Relaxed surfaces of CuGaO2 (R-3m)

Miller indices refer to the conventional cell with roughly a = 3.0 Å, c = 17.2 Å. A slab's termination, or an adsorbate's site, needn't be the most stable one. Unless it was free, the lattice is the bulk crystal's, which may come from another functional.

A (01-12) slab with O added as an adsorbate (6 Cu, 6 Ga and 13 O atoms, net moment 2 μB), relaxed in r2SCAN with the first 14 atoms held:
25
Lattice="5.9321 0 0 0 5.9673 0 0 0 20.1232" pbc="T T F"
O 0 2.741 5.856
O 2.966 2.741 5.856
Ga 1.483 1.717 6.426
Ga 4.449 1.717 6.426
Cu 0 4.512 6.398
Cu 2.966 4.512 6.398
O 0 0.368 6.795
O 2.966 0.368 6.795
O 1.483 1.977 8.354
O 4.449 1.977 8.354
Ga 0 0.772 8.812
Ga 2.966 0.772 8.812
Cu 1.483 3.756 8.812
Cu 4.449 3.756 8.812
O 1.483 5.502 9.245
O 4.449 5.543 9.306
O 0.117 1.2 10.737
O 2.853 1.196 10.738
Ga 1.484 5.741 11.181
Ga 4.449 0.103 11.431
Cu 3.121 2.899 11.528
Cu 5.767 2.899 11.535
O 3 4.783 11.786
O 5.9 4.785 11.782
O 4.449 1.906 12.496

A (01-12) slab with O added as an adsorbate (6 Cu, 6 Ga and 13 O atoms), relaxed in r2SCAN with the first 14 atoms held:
25
Lattice="5.9321 0 0 0 5.9673 0 0 0 20.1232" pbc="T T F"
O 0 2.741 5.856
O 2.966 2.741 5.856
Ga 1.483 1.717 6.426
Ga 4.449 1.717 6.426
Cu 0 4.512 6.398
Cu 2.966 4.512 6.398
O 0 0.368 6.795
O 2.966 0.368 6.795
O 1.483 1.977 8.354
O 4.449 1.977 8.354
Ga 0 0.772 8.812
Ga 2.966 0.772 8.812
Cu 1.483 3.756 8.812
Cu 4.449 3.756 8.812
O 4.447 5.509 9.259
O 1.483 5.558 9.262
O 1.475 3.377 10.677
O 3.04 1.166 10.812
O 5.845 1.169 10.808
Ga 1.478 5.312 11.21
Ga 4.444 5.896 11.241
Cu 3.199 2.962 11.337
Cu 5.685 2.964 11.336
O 3.113 4.764 11.944
O 5.776 4.768 11.945

A (01-12) slab (6 Cu, 6 Ga and 12 O atoms), relaxed in r2SCAN with the first 14 atoms held:
24
Lattice="5.9321 0 0 0 5.9673 0 0 0 20.1232" pbc="T T F"
O 0 2.741 5.856
O 2.966 2.741 5.856
Ga 1.483 1.717 6.426
Ga 4.449 1.717 6.426
Cu 0 4.512 6.398
Cu 2.966 4.512 6.398
O 0 0.368 6.795
O 2.966 0.368 6.795
O 1.483 1.977 8.354
O 4.449 1.977 8.354
Ga 0 0.772 8.812
Ga 2.966 0.772 8.812
Cu 1.483 3.756 8.812
Cu 4.449 3.756 8.812
O 1.483 5.535 9.268
O 4.449 5.535 9.268
O 0 1.178 10.825
O 2.966 1.178 10.825
Cu 0 3.003 11.219
Cu 2.966 3.003 11.218
Ga 1.483 5.796 11.196
Ga 4.449 5.796 11.196
O 0 4.773 11.768
O 2.966 4.773 11.768
